Relaxed point defects in IrBi3O9Ga2 (P-3)

Each is one defect in a periodic cell, named by the atoms that it adds and removes. Nearby atoms may have rearranged, and its site needn't be the most stable one. Unless it was free, the lattice is the bulk crystal's, which may come from another functional.

O in place of one Bi atom (Bi23Ga16Ir8O73, charge -5), loosely relaxed in r2SCAN+rVV10:
120
Lattice="10.37 0 0 5.185 8.9807 0 0 0 18.7765" pbc="T T T"
Ir 5.177 2.991 0.306
Ir 2.583 1.5 0.415
Ir 7.753 1.49 0.421
Ir 5.178 5.974 0.407
Ir 10.356 5.974 0.37
Ir 10.338 3.002 0.476
Ir 7.791 7.485 0.465
Ir 12.947 7.458 0.472
O 7.075 0.008 1.647
O 4.209 1.759 1.563
O 1.64 2.823 1.641
O 6.718 2.756 1.584
O 4.602 4.444 1.577
O 9.643 4.53 1.595
O 6.801 6.126 1.62
O 11.98 6.072 1.564
O 9.469 7.325 1.576
O 2.046 0.018 1.679
O 9.306 1.758 1.68
O 4.188 7.201 1.667
Bi 5.159 0.162 2.681
Bi 2.739 4.397 2.683
Bi 7.614 4.396 2.684
Bi 1.951 1.042 3.799
Bi 8.462 1.178 3.809
Bi 5.101 6.776 3.778
Bi 10.369 5.969 3.91
O 15.54 8.979 3.859
O 5.775 1.338 4.689
O 3.479 3.289 4.678
O 6.321 4.274 4.686
O 11.399 4.355 4.935
O 8.46 5.887 4.933
O 13.646 6.358 4.92
O 11.243 7.666 4.939
O 8.395 8.628 4.931
O 9.058 2.951 4.952
Ga 5.187 2.976 5.559
O 8.587 0.339 5.9
O 1.186 1.352 5.898
O 5.769 7.263 5.894
Ga 5.023 0.01 5.959
Ga 7.836 4.321 5.961
Ga 2.693 4.595 5.954
Ga 10.556 3.029 6.224
Ga 7.718 7.28 6.201
Ga 12.824 7.608 6.204
O 4.327 1.582 6.831
O 4.399 4.425 6.827
Ga 5.184 8.971 6.789
O 6.827 2.936 6.851
O 9.488 4.332 7.112
O 12.248 6.028 7.092
O 9.369 7.573 7.1
O 12.12 3.492 7.311
O 7.344 5.7 7.3
O 11.637 8.714 7.312
O 9.969 1.67 7.772
O 14.296 7.782 7.76
O 6.835 8.479 7.77
Bi 7.742 1.357 7.869
Bi 2.511 1.57 7.869
Bi 5.299 6.006 7.857
Bi 10.376 5.989 8.063
Bi 10.359 2.995 10.108
Bi 7.781 7.485 10.107
Bi 12.964 7.471 10.112
Bi 5.181 2.991 10.158
O 3.509 0.145 11.136
O 8.7 0.111 11.137
O 0.929 1.385 11.137
O 8.483 2.965 11.138
O 3.555 5.861 11.139
O 5.918 7.476 11.137
O 6.104 1.378 11.155
O 3.325 3 11.157
O 6.118 4.595 11.154
O 11.325 4.635 11.171
O 8.721 5.829 11.17
O 11.059 7.488 11.171
Ga 2.585 1.501 12.223
Ga 7.77 1.487 12.223
Ga 7.793 4.477 12.218
Ga 12.96 4.508 12.221
Ga 5.191 5.984 12.223
Ga 10.368 5.985 12.235
Ga 10.349 8.967 12.219
Ga 15.552 8.978 12.188
O 1.647 0.122 13.303
O 6.834 0.123 13.319
O 4.246 1.374 13.321
O 9.434 1.365 13.305
O 1.872 2.994 13.32
O 7.047 2.989 13.318
O 4.251 4.61 13.321
O 9.447 4.585 13.34
O 6.841 5.856 13.32
O 12.04 5.888 13.341
O 4.464 7.486 13.303
O 9.613 7.481 13.339
Bi 5.181 2.991 14.309
Bi 10.376 2.965 14.317
Bi 7.745 7.487 14.316
Bi 12.978 7.505 14.316
Bi 7.817 4.477 16.958
Bi 12.926 4.532 16.963
Bi 10.333 8.928 16.968
Bi 15.537 8.977 17.048
O 6.121 1.593 17.881
O 3.492 2.869 17.889
O 11.047 4.445 17.932
O 5.904 4.507 17.868
O 8.686 6.143 17.929
O 11.334 7.339 17.948
O 11.271 1.623 18.033
O 8.709 2.861 18.017
O 13.88 6.128 18
O 6.123 7.369 18.033
O 8.477 8.969 18.002
O 13.668 8.964 18.026

O in place of one Bi atom (Bi23Ga16Ir8O73, charge -2, atomic moments summing to 1 μB), loosely relaxed in r2SCAN+rVV10:
120
Lattice="10.37 0 0 5.185 8.9807 0 0 0 18.7765" pbc="T T T"
Ir 5.178 5.936 0.229
Ir 7.793 1.486 0.312
Ir 5.183 2.964 0.253
Ir 10.353 5.976 0.297
Ir 12.962 7.452 0.273
Ir 2.576 1.481 0.362
Ir 10.354 3.011 0.398
Ir 7.768 7.478 0.36
O 4.262 7.279 1.258
O 9.402 1.678 1.406
O 12.038 6.073 1.424
O 7.101 8.959 1.424
O 12.224 8.963 1.445
O 4.223 1.694 1.517
O 6.775 2.788 1.479
O 4.537 4.459 1.452
O 9.646 4.52 1.523
O 6.759 6.11 1.498
O 9.435 7.346 1.5
O 1.647 2.83 1.603
Bi 5.221 0.076 2.579
Bi 2.695 4.46 2.57
Bi 7.558 4.455 2.677
O 14.371 8.626 3.576
Bi 4.932 6.837 3.736
Bi 2.229 1.283 3.983
Bi 8.135 1.38 4.037
Bi 10.364 5.966 4.022
O 6.279 4.218 4.641
O 3.423 3.067 4.693
O 5.896 1.308 4.805
O 8.428 5.973 4.923
O 8.661 8.798 4.94
O 11.378 4.38 5.011
O 13.65 6.171 5.009
O 11.291 7.603 5.04
O 8.91 3.191 5.081
O 6.068 7.831 5.229
O 11.014 1.517 5.316
Ga 5.223 2.938 5.642
O 8.421 0.419 5.973
Ga 7.757 4.443 6.004
Ga 2.669 4.519 5.991
Ga 7.73 7.453 6.073
Ga 10.306 8.948 6.077
Ga 12.894 7.501 6.236
Ga 10.433 3.093 6.273
Ga 10.41 0.107 6.51
O 4.363 4.32 6.838
O 4.446 1.553 6.958
O 6.806 3.052 6.973
O 7.018 5.917 7.101
O 9.325 7.575 7.128
O 12.16 3.215 7.203
O 9.466 4.486 7.249
O 12.337 5.923 7.234
O 14.609 7.6 7.378
O 6.931 8.829 7.419
O 11.72 8.562 7.462
O 9.935 1.669 7.676
Bi 7.744 1.39 7.894
Bi 5.168 5.817 8.046
Bi 2.718 1.582 8.136
Bi 10.439 6.121 8.159
Bi 10.375 2.991 10.215
Bi 5.267 2.979 10.3
Bi 7.797 7.481 10.257
Bi 13.004 7.5 10.267
O 3.559 0.119 11.247
O 0.97 1.38 11.231
O 8.742 0.127 11.283
O 6.16 1.367 11.299
O 3.378 2.994 11.252
O 8.517 2.982 11.255
O 6.16 4.616 11.279
O 11.345 4.622 11.257
O 3.573 5.875 11.273
O 8.749 5.869 11.268
O 5.935 7.475 11.258
O 11.138 7.491 11.285
Ga 0.04 0.005 12.316
Ga 2.626 1.502 12.318
Ga 2.625 4.497 12.312
Ga 7.825 4.49 12.335
Ga 10.415 5.981 12.339
Ga 10.4 8.971 12.349
Ga 7.819 1.498 12.365
Ga 5.216 5.988 12.36
O 1.691 0.127 13.41
O 4.276 1.365 13.433
O 9.483 1.375 13.435
O 1.914 2.994 13.413
O 7.096 3 13.449
O 4.28 4.609 13.436
O 9.475 4.607 13.433
O 6.881 5.864 13.441
O 12.069 5.865 13.447
O 4.508 7.493 13.446
O 9.674 7.478 13.439
O 6.875 0.126 13.461
Bi 5.214 2.988 14.398
Bi 10.423 2.993 14.393
Bi 7.8 7.494 14.399
Bi 13.005 7.484 14.417
Bi 12.938 4.486 16.844
Bi 0.022 0.007 16.945
Bi 7.847 4.44 16.86
Bi 10.301 8.963 16.869
O 5.943 4.415 17.773
O 13.904 6.123 17.787
O 11.265 7.369 17.847
O 6.105 1.563 17.851
O 8.768 2.844 17.897
O 3.477 2.884 17.872
O 11.103 4.486 17.871
O 8.677 6.086 17.883
O 6.151 7.322 17.889
O 8.45 8.976 17.911
O 13.664 8.979 17.862
O 11.296 1.635 17.957

O in place of one Bi atom (Bi23Ga16Ir8O73, charge -4, atomic moments summing to 1 μB), loosely relaxed in r2SCAN+rVV10:
120
Lattice="10.37 0 0 5.185 8.9807 0 0 0 18.7765" pbc="T T T"
Ir 5.212 2.954 0.163
Ir 5.185 5.937 0.22
Ir 7.774 1.48 0.276
Ir 10.335 5.93 0.266
Ir 12.933 7.438 0.275
Ir 2.596 1.505 0.379
Ir 10.34 2.998 0.395
Ir 7.769 7.483 0.398
O 9.361 1.669 1.406
O 6.792 2.827 1.419
O 4.56 4.411 1.371
O 12.002 6.045 1.407
O 4.17 7.12 1.417
O 12.148 8.966 1.39
O 4.273 1.724 1.465
O 9.621 4.503 1.528
O 6.749 6.115 1.51
O 9.443 7.26 1.502
O 12.018 2.864 1.584
O 2.162 0.015 1.651
Bi 5.124 0.04 2.515
Bi 2.743 4.504 2.504
Bi 7.571 4.462 2.631
O 14.371 8.654 3.625
Bi 4.93 6.848 3.69
Bi 2.258 1.319 3.962
Bi 8.082 1.381 4.019
Bi 10.393 5.965 4.023
O 6.29 4.219 4.689
O 3.459 3.085 4.769
O 5.904 1.308 4.883
O 11.376 4.382 5.046
O 8.464 5.979 4.952
O 13.661 6.178 5.034
O 8.646 8.818 4.978
O 8.908 3.156 5.106
O 11.284 7.581 5.101
O 11.053 1.51 5.345
O 6.054 7.813 5.272
Ga 5.234 2.947 5.691
O 8.425 0.415 5.979
Ga 7.765 4.441 6.002
Ga 2.692 4.519 5.988
Ga 7.725 7.457 6.078
Ga 10.3 8.951 6.1
Ga 10.446 3.084 6.272
Ga 12.9 7.497 6.253
Ga 10.418 0.104 6.505
O 4.368 4.324 6.905
O 4.464 1.55 7.032
O 6.819 3.064 7.027
O 7.047 5.916 7.135
O 12.164 3.229 7.234
O 9.311 7.59 7.166
O 9.472 4.476 7.262
O 12.356 5.913 7.265
O 14.602 7.614 7.416
O 11.717 8.538 7.506
O 6.925 8.815 7.468
O 9.956 1.671 7.703
Bi 7.759 1.379 7.889
Bi 5.188 5.837 8.071
Bi 2.707 1.586 8.161
Bi 10.446 6.122 8.159
Bi 10.369 2.998 10.191
Bi 7.794 7.485 10.232
Bi 12.999 7.505 10.242
Bi 5.261 2.984 10.272
O 3.556 0.127 11.226
O 0.966 1.386 11.211
O 3.378 3.001 11.242
O 8.508 2.987 11.237
O 11.343 4.631 11.239
O 3.572 5.877 11.249
O 5.931 7.481 11.237
O 8.736 0.136 11.262
O 6.154 1.369 11.278
O 6.159 4.619 11.259
O 8.746 5.87 11.251
O 11.131 7.498 11.268
Ga 0.033 0.013 12.3
Ga 2.62 1.508 12.306
Ga 2.621 4.505 12.302
Ga 7.821 4.493 12.326
Ga 5.212 5.992 12.344
Ga 10.411 5.988 12.327
Ga 10.394 8.976 12.338
Ga 7.811 1.503 12.352
O 1.688 0.131 13.386
O 6.871 0.128 13.443
O 4.273 1.377 13.413
O 9.48 1.389 13.411
O 1.903 3 13.393
O 7.08 3.004 13.429
O 4.279 4.613 13.421
O 9.476 4.607 13.415
O 6.878 5.873 13.423
O 12.068 5.879 13.425
O 4.498 7.498 13.416
O 9.659 7.484 13.418
Bi 5.206 2.993 14.419
Bi 10.419 2.996 14.408
Bi 7.789 7.505 14.408
Bi 13.005 7.491 14.422
Bi 7.851 4.444 16.832
Bi 12.946 4.487 16.836
Bi 10.287 8.922 16.869
Bi 10.367 0.032 16.963
O 6.146 1.575 17.72
O 5.918 4.444 17.681
O 3.497 2.841 17.807
O 11.08 4.443 17.826
O 3.536 6.125 17.795
O 11.265 7.31 17.821
O 13.613 8.958 17.847
O 8.768 2.831 17.876
O 8.645 6.103 17.867
O 6.128 7.394 17.941
O 11.301 1.645 17.977
O 8.479 8.976 17.968

Ga in place of one O atom (Bi24Ga17Ir8O71, charge +1), loosely relaxed in r2SCAN+rVV10:
120
Lattice="10.37 0 0 5.185 8.9807 0 0 0 18.7765" pbc="T T T"
Ir 5.084 2.953 0.007
O 4.343 7.444 1.043
O 9.381 1.734 1.074
O 11.939 2.822 1.133
O 6.936 6.059 1.102
O 12.052 6.126 1.098
O 9.415 7.456 1.14
O 7.116 0.011 1.152
O 4.107 1.584 1.161
O 6.731 2.731 1.177
O 4.505 4.514 1.173
O 9.659 4.498 1.162
Bi 0.473 0.151 1.612
Bi 12.939 4.462 2.098
Bi 5.281 0.124 2.189
Bi 7.79 4.311 2.166
Ga 7.816 7.378 2.634
Bi 7.891 1.44 4.262
Bi 2.555 1.506 4.283
Bi 10.434 5.977 4.28
Bi 5.161 6.068 4.263
O 5.956 1.49 5.16
O 3.54 3.141 5.192
O 8.746 3.132 5.196
O 11.344 4.344 5.242
O 6.147 4.412 5.159
O 8.551 6 5.243
O 13.663 5.994 5.233
O 11.33 7.635 5.216
O 8.719 8.882 5.249
O 11.092 1.486 5.297
O 6.134 7.609 5.313
O 13.953 8.83 5.29
Ga 5.219 3.009 6.223
Ga 5.21 0.024 6.309
Ga 10.381 2.995 6.331
Ga 2.614 4.491 6.34
Ga 7.795 4.501 6.296
Ga 7.804 7.494 6.347
Ga 12.975 7.485 6.338
Ga 5.206 8.978 6.407
O 6.849 3.131 7.332
O 4.508 1.532 7.352
O 9.652 1.515 7.44
O 12.045 3.126 7.417
O 4.286 4.364 7.358
O 9.446 4.361 7.394
O 7.1 5.984 7.41
O 12.247 5.994 7.407
O 9.458 7.63 7.401
O 12.038 8.864 7.399
O 14.621 7.598 7.457
O 6.873 8.857 7.462
Bi 2.658 1.521 8.372
Bi 7.754 1.529 8.36
Bi 5.218 5.958 8.372
Bi 10.369 5.99 8.373
Bi 12.969 7.502 10.45
Bi 5.187 2.993 10.468
Bi 10.359 2.987 10.453
Bi 7.767 7.498 10.451
O 3.518 0.135 11.437
O 0.938 1.378 11.438
O 3.313 2.988 11.436
O 6.113 4.621 11.436
O 11.294 4.62 11.418
O 3.53 5.873 11.426
O 8.71 5.875 11.427
O 5.896 7.486 11.433
O 11.095 7.488 11.43
O 8.699 0.14 11.452
O 6.123 1.386 11.461
O 8.495 2.988 11.452
Ga 5.18 0.004 12.494
Ga 10.363 0.008 12.496
Ga 2.585 1.501 12.533
Ga 7.773 4.497 12.493
Ga 12.955 4.493 12.479
Ga 5.178 5.993 12.521
Ga 10.364 5.991 12.509
Ga 7.773 1.505 12.555
O 1.635 0.133 13.613
O 6.816 0.137 13.629
O 4.237 1.356 13.621
O 9.433 1.363 13.634
O 1.875 3.009 13.603
O 7.06 3.013 13.629
O 4.228 4.628 13.599
O 9.412 4.639 13.6
O 12.016 5.843 13.595
O 6.831 5.855 13.601
O 4.467 7.494 13.61
O 9.664 7.493 13.599
Bi 7.779 7.483 14.548
Bi 5.164 3.003 14.562
Bi 10.365 3.024 14.566
Bi 12.948 7.469 14.551
Bi 10.355 8.944 16.53
Bi 15.511 8.977 16.462
Bi 7.712 4.544 16.57
Bi 12.951 4.515 16.579
O 3.162 0.028 17.431
O 8.468 0.031 17.508
O 11.244 1.667 17.459
O 8.655 2.891 17.51
O 11.022 4.58 17.496
O 3.582 6.173 17.52
O 6.127 7.351 17.502
O 6.009 1.558 17.607
O 5.827 4.421 17.566
O 8.644 6.153 17.644
O 11.31 7.352 17.571
O 3.364 2.907 17.724
Ir 2.426 1.349 18.749
Ir 7.741 1.499 18.706
Ir 10.327 3.05 18.673
Ir 5.209 5.993 18.72
Ir 13.003 7.512 18.717
Ir 7.709 7.646 18.728
Ir 10.34 6.028 18.754

Ga in place of one O atom (Bi24Ga17Ir8O71, charge -1), loosely relaxed in r2SCAN+rVV10:
120
Lattice="10.37 0 0 5.185 8.9807 0 0 0 18.7765" pbc="T T T"
Ir 5.15 3.018 0.004
Ir 2.479 1.393 0.054
Ir 7.645 7.694 0.066
O 6.628 0.055 0.362
O 14.648 7.744 0.585
O 9.512 1.536 0.824
O 12.145 6.225 0.826
O 6.931 2.855 1.003
Ga 0.483 0.17 1.179
O 4.187 1.611 1.195
O 11.971 2.852 1.219
O 4.502 4.576 1.17
O 9.81 4.568 1.204
O 6.659 6.33 1.242
O 9.34 7.406 1.242
Bi 7.774 4.602 1.946
Bi 12.921 4.622 2.032
Bi 5.354 0.012 2.06
Bi 14.07 8.088 2.854
Bi 2.634 1.433 4.291
Bi 7.769 1.692 4.296
Bi 5.353 5.884 4.278
Bi 10.394 5.898 4.338
O 13.919 8.909 5.24
O 5.92 1.399 5.301
O 3.578 3.043 5.311
O 11.396 4.341 5.34
O 3.472 5.917 5.336
O 6.168 7.541 5.331
O 11.349 7.511 5.299
O 8.76 8.798 5.295
O 11.203 1.459 5.362
O 8.868 3.139 5.392
O 6.276 4.182 5.357
O 8.552 5.922 5.353
Ga 13.033 7.433 6.319
Ga 5.256 2.909 6.385
Ga 10.478 2.96 6.425
Ga 2.696 4.443 6.391
Ga 7.824 7.432 6.377
Ga 10.417 8.91 6.378
Ga 5.248 8.95 6.362
Ga 7.856 4.421 6.483
O 14.646 7.623 7.44
O 12.081 8.768 7.442
O 4.538 1.435 7.499
O 9.748 1.45 7.498
O 12.101 3.105 7.525
O 4.332 4.281 7.502
O 7.117 5.939 7.516
O 12.362 5.952 7.477
O 9.476 7.569 7.482
O 6.893 8.778 7.496
O 6.912 3.022 7.555
O 9.525 4.323 7.576
Bi 2.651 1.438 8.439
Bi 7.86 1.378 8.444
Bi 5.204 5.978 8.404
Bi 10.485 5.984 8.451
Bi 5.236 2.996 10.408
Bi 10.386 2.974 10.416
Bi 7.797 7.472 10.418
Bi 13.011 7.496 10.436
O 3.558 0.123 11.391
O 8.743 0.137 11.438
O 0.974 1.36 11.407
O 6.171 1.377 11.407
O 3.347 2.987 11.378
O 8.522 2.984 11.424
O 6.147 4.629 11.408
O 11.325 4.613 11.379
O 3.568 5.866 11.401
O 8.752 5.857 11.395
O 5.925 7.481 11.413
O 11.128 7.48 11.396
Ga 2.62 4.484 12.444
Ga 0.032 0.004 12.486
Ga 5.222 0.005 12.457
Ga 2.628 1.497 12.482
Ga 7.806 1.502 12.532
Ga 7.801 4.494 12.468
Ga 5.208 6 12.511
Ga 10.402 5.984 12.484
O 1.908 2.996 13.546
O 9.694 7.492 13.549
O 1.694 0.12 13.578
O 6.852 0.133 13.587
O 4.283 1.374 13.552
O 9.476 1.381 13.599
O 7.087 3.013 13.599
O 4.259 4.632 13.56
O 9.442 4.637 13.574
O 12.048 5.836 13.551
O 6.873 5.868 13.573
O 4.49 7.503 13.595
Bi 5.193 3.012 14.541
Bi 10.409 3.034 14.549
Bi 7.835 7.483 14.54
Bi 12.961 7.469 14.559
Bi 10.389 0.069 16.42
Bi 5.153 0.113 16.578
Bi 12.949 4.48 16.559
Bi 7.729 4.591 16.589
O 8.306 0.13 17.057
O 3.673 6.201 17.249
O 11.167 7.252 17.269
O 6.1 1.888 17.36
O 8.85 2.951 17.376
O 3.232 0.046 17.536
O 11.313 1.698 17.484
O 11.059 4.64 17.521
O 6.143 7.403 17.466
O 5.867 4.479 17.606
O 3.386 2.979 17.802
O 8.444 5.962 18.02
Ir 12.917 7.569 18.281
Ir 7.786 1.571 18.435
Ir 5.163 6.077 18.641
Ir 10.409 3.076 18.683
Ir 10.319 6.075 18.735

Ga in place of one O atom (Bi24Ga17Ir8O71, charge -3), loosely relaxed in r2SCAN+rVV10:
120
Lattice="10.37 0 0 5.185 8.9807 0 0 0 18.7765" pbc="T T T"
Ir 10.188 6.021 0.012
Ir 7.738 7.596 0.126
O 12.339 3.479 0.321
Ir 5.177 6.014 0.294
Ir 12.879 7.411 0.267
O 9.797 1.089 0.457
O 8.97 4.427 0.459
O 4.469 1.308 0.678
O 1.999 0.247 1.189
O 6.89 2.725 1.215
O 4.633 4.346 1.331
O 9.382 7.395 1.328
O 7.049 0.026 1.357
O 11.801 6.072 1.37
O 6.854 6.313 1.423
O 14.458 7.24 1.523
Bi 0.149 0.039 2.297
Bi 5.056 0.123 2.324
Bi 7.735 4.404 2.293
Bi 12.912 4.418 2.308
Ga 10.349 3.006 2.567
Bi 7.835 1.429 4.141
Bi 5.122 5.921 4.099
Bi 10.333 6.015 4.108
Bi 2.529 1.519 4.165
O 8.786 8.726 5.105
O 5.933 1.488 5.221
O 3.51 3.18 5.189
O 6.086 4.365 5.249
O 8.491 5.893 5.209
O 6.071 7.542 5.245
O 11.372 7.59 5.234
O 13.978 8.839 5.241
O 8.69 3.038 5.315
O 11.252 4.42 5.282
O 13.743 5.99 5.342
Ga 5.155 2.965 6.22
Ga 7.801 7.45 6.171
Ga 10.374 8.954 6.216
Ga 7.72 4.473 6.302
Ga 12.96 4.489 6.297
Ga 12.952 7.457 6.306
Ga 10.314 3.128 6.358
Ga 5.166 8.794 6.386
O 9.793 1.472 7.25
O 4.442 1.462 7.324
O 11.999 3.094 7.343
O 6.872 8.85 7.293
O 6.799 3.108 7.428
O 4.221 4.277 7.449
O 7.065 5.994 7.398
O 9.423 7.602 7.364
O 12.037 8.858 7.401
O 9.364 4.344 7.501
O 12.241 5.97 7.46
O 14.571 7.596 7.536
Bi 2.596 1.478 8.296
Bi 7.863 1.5 8.267
Bi 5.197 5.898 8.371
Bi 10.345 6.021 8.381
Bi 5.196 2.966 10.468
Bi 10.392 2.986 10.47
Bi 7.785 7.514 10.474
Bi 12.963 7.493 10.463
O 8.731 0.137 11.423
O 3.55 0.152 11.446
O 6.152 1.345 11.427
O 0.967 1.36 11.43
O 3.316 2.99 11.432
O 8.501 2.99 11.404
O 6.125 4.62 11.405
O 11.315 4.632 11.411
O 3.543 5.861 11.418
O 8.721 5.87 11.408
O 5.9 7.482 11.42
O 11.079 7.486 11.43
Ga 0.012 0.002 12.524
Ga 5.2 0.002 12.547
Ga 7.794 1.495 12.541
Ga 2.599 4.495 12.517
Ga 7.783 4.49 12.502
Ga 5.189 5.984 12.532
Ga 10.369 5.996 12.534
Ga 2.611 1.504 12.563
O 1.671 0.114 13.597
O 6.868 0.101 13.606
O 4.284 1.399 13.623
O 9.458 1.386 13.587
O 1.866 3.005 13.59
O 7.059 2.996 13.565
O 4.255 4.614 13.595
O 9.44 4.612 13.567
O 6.852 5.866 13.579
O 12.036 5.876 13.58
O 4.465 7.485 13.591
O 9.628 7.489 13.604
Bi 5.218 3.028 14.64
Bi 10.372 3.01 14.61
Bi 7.76 7.476 14.632
Bi 12.982 7.462 14.627
Bi 10.378 8.96 16.754
Bi 10.289 0.104 16.888
Bi 7.882 4.468 16.892
Bi 12.848 4.463 16.936
O 1.138 1.943 17.305
O 3.814 2.771 17.307
O 8.786 2.482 17.388
O 10.649 4.628 17.396
O 6.221 1.707 17.499
O 8.659 6.37 17.542
O 8.36 8.941 17.51
O 13.472 8.75 17.591
O 5.989 4.649 17.81
O 11.305 7.357 17.793
O 3.483 6.009 17.941
O 6.008 7.456 17.866
Ir 2.703 1.609 18.539
Ir 10.347 3.001 18.532
Ir 7.809 1.342 18.739
Ir 5.3 2.983 18.745

Ga in place of one Bi atom (Bi23Ga17Ir8O72, charge -2), loosely relaxed in r2SCAN+rVV10:
120
Lattice="10.37 0 0 5.185 8.9807 0 0 0 18.7765" pbc="T T T"
Ir 2.658 1.429 0.019
O 4.515 4.461 1.137
O 6.926 6.041 1.127
O 12.153 6.109 1.143
O 4.368 7.344 1.095
O 12.367 8.959 1.127
O 4.325 1.621 1.204
O 9.452 1.64 1.166
O 1.688 2.755 1.236
O 6.901 2.824 1.159
O 9.795 4.479 1.191
O 9.552 7.318 1.193
O 7.178 8.902 1.222
Bi 2.653 4.444 2.149
Bi 7.881 4.443 2.139
Bi 5.242 8.974 2.124
Bi 10.493 8.96 2.142
Bi 5.172 5.995 4.448
Bi 2.665 1.443 4.452
Bi 7.668 1.457 4.477
Bi 10.352 6.101 4.463
O 11.11 1.489 5.331
O 8.652 3.104 5.341
O 11.283 4.419 5.333
O 3.508 3.123 5.412
O 6.083 4.366 5.431
O 8.478 5.994 5.424
O 13.671 6.019 5.423
O 6.118 7.609 5.422
O 13.873 8.867 5.43
O 5.85 1.476 5.544
O 11.279 7.664 5.533
O 8.744 8.843 5.529
Ga 10.347 3.004 6.366
Ga 10.368 0.002 6.488
Ga 7.728 4.488 6.502
Ga 12.94 4.531 6.483
Ga 5.135 2.975 6.559
Ga 7.796 7.485 6.553
Ga 12.928 7.529 6.567
Ga 5.164 0.005 6.761
O 9.734 1.528 7.517
O 11.939 3.214 7.501
O 9.371 4.278 7.512
O 6.801 3.155 7.629
O 4.209 4.358 7.59
O 7.047 6.001 7.596
O 12.238 5.991 7.61
O 14.593 7.639 7.595
O 6.808 8.867 7.592
O 4.347 1.536 7.722
O 9.42 7.53 7.727
O 12.064 8.915 7.73
Bi 2.34 1.621 8.627
Bi 5.155 5.993 8.571
Bi 7.957 1.654 8.657
Bi 10.36 5.749 8.652
Bi 12.872 7.509 10.245
Bi 7.749 7.59 10.214
Bi 5.101 2.966 10.266
O 8.463 2.973 11.076
O 11.255 4.588 11.136
O 8.663 5.939 11.13
O 8.622 0.15 11.233
O 6.067 1.35 11.236
O 11.215 1.491 11.215
O 6.052 4.661 11.174
O 3.499 5.869 11.207
O 5.825 7.508 11.176
O 10.993 7.503 11.231
O 3.477 0.207 11.273
O 3.268 2.997 11.323
Ga 10.265 3.067 11.786
Ga 10.322 0.045 12.213
Ga 7.738 4.505 12.156
Ga 5.117 0.014 12.347
Ga 7.705 1.552 12.29
Ga 12.879 4.53 12.263
Ga 5.132 6.017 12.31
Ga 10.315 5.976 12.286
Ga 2.492 1.529 12.376
O 9.452 4.44 13.073
O 9.438 1.601 13.233
O 6.966 3.048 13.315
O 11.946 3.023 13.349
O 6.816 5.875 13.339
O 1.579 0.108 13.368
O 6.798 0.167 13.434
O 4.17 4.651 13.415
O 11.99 5.907 13.352
O 4.412 7.549 13.363
O 9.601 7.471 13.417
O 4.169 1.388 13.479
Bi 5.16 3.041 14.374
Bi 7.702 7.485 14.364
Bi 12.926 7.489 14.365
Bi 10.333 2.743 14.879
Bi 5.233 8.939 16.435
Bi 7.897 4.537 16.465
Bi 10.426 8.948 16.546
Bi 2.698 4.449 16.556
O 8.507 0.02 17.47
O 6.189 1.623 17.511
O 5.904 4.418 17.483
O 3.652 6.142 17.471
O 8.868 6.131 17.532
O 6.321 7.23 17.526
O 11.412 7.312 17.525
O 1.004 1.524 17.641
O 3.582 2.791 17.58
O 8.778 2.892 17.566
O 11.208 4.449 17.591
O 8.561 8.945 17.577
Ir 7.839 1.493 18.702
Ir 5.247 2.962 18.733
Ir 5.284 5.94 18.682
Ir 10.491 5.968 18.747
Ir 13.073 7.473 18.693
Ir 10.452 2.957 18.768
Ir 7.885 7.426 18.753
